Relaxed surfaces of FeMo3S4 (P-1)

Miller indices refer to the conventional cell with roughly a = 6.5 Å, b = 6.5 Å, c = 6.5 Å, alpha = 97.4°, beta = 91.3°, gamma = 95.9°. A slab's termination, or an adsorbate's site, needn't be the most stable one. Unless it was free, the lattice is the bulk crystal's, which may come from another functional.

A (010) slab (4 Fe, 12 Mo and 16 S atoms), relaxed in r2SCAN:
32
Lattice="6.4881 0 0 -0.1941 6.5259 0 0 0 25.6176" pbc="T T F"
S 3.365 4.476 7.177
S 4.504 1.219 7.593
Mo 2.424 0.007 7.851
S 0.208 5.223 8.059
Fe 5.543 3.163 8.342
S 1.213 1.979 8.692
Mo 4.405 5.749 8.99
Mo 2.174 4.343 9.294
Mo 3.379 1.398 9.85
Mo 0.943 6.506 10.147
S 4.357 3.715 10.444
S 5.329 0.527 11.005
Mo 3.169 5.705 11.359
S 1.026 4.504 11.578
Fe 6.386 2.453 11.921
S 2.172 1.362 11.952
Fe -0.092 4.072 13.697
S 4.122 5.164 13.665
S 5.268 2.022 14.039
Mo 3.125 0.821 14.259
S 0.965 5.999 14.612
S 1.937 2.811 15.174
Mo 5.351 0.019 15.47
Mo 2.915 5.128 15.768
Mo 4.12 2.183 16.323
Mo 1.889 0.777 16.627
S 5.081 4.547 16.926
Fe 0.751 3.363 17.276
S 6.086 1.303 17.559
Mo 3.871 6.519 17.767
S 1.79 5.307 18.025
S 2.929 2.05 18.441

A (100) slab (8 Fe, 24 Mo and 32 S atoms), relaxed in r2SCAN with the first 24 atoms held:
64
Lattice="6.5288 0 0 1.8437 12.9009 0 0 0 27.3219" pbc="T T F"
S 4.867 1.957 11.331
S 5.788 8.407 11.331
S 4.292 5.24 11.944
S 5.214 11.69 11.944
Mo 6.255 3.788 12.205
Mo 7.177 10.239 12.205
S 1.707 2.36 12.343
S 2.628 8.811 12.343
S 1.035 5.855 12.762
S 1.957 12.306 12.762
Fe 2.161 0.317 13.578
Fe 3.082 6.767 13.578
Fe 3.597 2.251 13.743
Fe 4.519 8.701 13.743
S 5.644 3.163 14.56
S 6.566 9.613 14.56
S 4.051 0.207 14.979
S 4.973 6.658 14.979
Mo 6.953 5.23 15.117
Mo 7.875 11.68 15.117
S 2.387 3.779 15.378
S 3.309 10.229 15.378
S 0.891 0.611 15.991
S 1.813 7.062 15.991
S 5.96 2.64 7.944
S 6.882 9.091 7.944
S 5.145 5.848 8.4
S 6.067 12.299 8.4
Mo 0.659 4.607 8.702
Mo 1.581 11.058 8.702
S 2.611 3.201 8.942
S 3.533 9.652 8.942
Fe 4.236 1.548 8.953
Fe 5.157 7.998 8.953
S 1.975 6.441 9.551
S 2.897 12.892 9.551
Mo 4.941 3.924 9.867
Mo 5.863 10.375 9.867
Mo 0.584 2.396 10.125
Mo 1.506 8.847 10.125
Mo 6.341 6.003 10.708
Mo 7.263 12.453 10.708
Mo 1.979 4.493 10.983
Mo 2.901 10.943 10.983
Mo 4.7 4.526 16.339
Mo 5.622 10.976 16.339
Mo 6.867 3.015 16.614
Mo 7.789 9.466 16.614
Mo 5.173 0.171 17.197
Mo 6.095 6.622 17.197
Mo 1.738 5.094 17.455
Mo 2.66 11.545 17.455
S 4.704 2.577 17.77
S 5.626 9.027 17.77
Fe 1.522 1.02 18.369
S 4.068 5.817 18.38
Fe 2.444 7.471 18.369
S 4.99 12.267 18.38
Mo 6.02 4.411 18.62
Mo 6.942 10.861 18.62
S 1.534 3.17 18.922
S 2.456 9.62 18.922
S 7.248 6.378 19.378
S 8.17 12.828 19.378

A (001) slab (8 Fe, 24 Mo and 32 S atoms), relaxed in r2SCAN with the first 24 atoms held:
64
Lattice="6.4881 0 0 -1.2216 12.9746 0 0 0 26.3398" pbc="T T F"
S 5.199 0.749 10.661
S 4.589 7.236 10.661
S 1.408 6.237 11.401
S 0.797 12.724 11.401
Mo 3.259 1.796 11.697
Mo 2.648 8.284 11.697
S 4.416 4.054 11.801
S 3.806 10.542 11.801
S 1.068 2.843 12.406
S 0.457 9.33 12.406
Fe 5.43 6.117 12.593
Fe 4.819 12.605 12.593
Fe 5.743 4.019 13.747
Fe 5.132 10.507 13.747
S 4.228 0.806 13.934
S 3.617 7.293 13.934
S 0.268 6.082 14.539
S -0.343 12.569 14.539
Mo 2.036 1.853 14.642
Mo 1.425 8.34 14.642
S 3.277 3.899 14.939
S 2.666 10.387 14.939
S 0.096 2.901 15.679
S -0.515 9.388 15.679
S 4.332 1.749 7.469
S 3.721 8.236 7.469
S 1.171 0.604 7.946
S 0.561 7.091 7.946
Mo 2.266 2.738 8.205
Mo 1.656 9.226 8.205
S 3.377 4.845 8.422
S 2.766 11.332 8.422
Fe 5.46 5.754 8.851
Fe 4.849 12.241 8.851
S 0.285 3.811 9.099
S -0.325 10.298 9.099
Mo 3.198 0.599 9.301
Mo 2.588 7.086 9.301
Mo 4.47 2.911 9.611
Mo 3.86 9.398 9.611
Mo 1.011 1.675 10.249
Mo 0.4 8.162 10.249
Mo 2.247 3.992 10.557
Mo 1.636 10.48 10.557
Mo 2.438 6.144 15.783
Mo 1.827 12.631 15.783
Mo 4.284 1.974 16.091
Mo 3.673 8.461 16.091
Mo 0.825 0.738 16.728
Mo 0.214 7.225 16.728
Mo 2.097 3.05 17.038
Mo 1.486 9.538 17.038
S 4.399 6.326 17.24
S 3.788 12.813 17.24
Fe 5.712 4.383 17.489
Fe 5.101 10.87 17.489
S 1.307 5.291 17.918
S 0.697 11.779 17.918
Mo 3.029 0.911 18.135
Mo 2.418 7.398 18.135
S 4.124 3.045 18.394
S 3.513 9.533 18.394
S 0.964 1.9 18.871
S 0.353 8.387 18.871
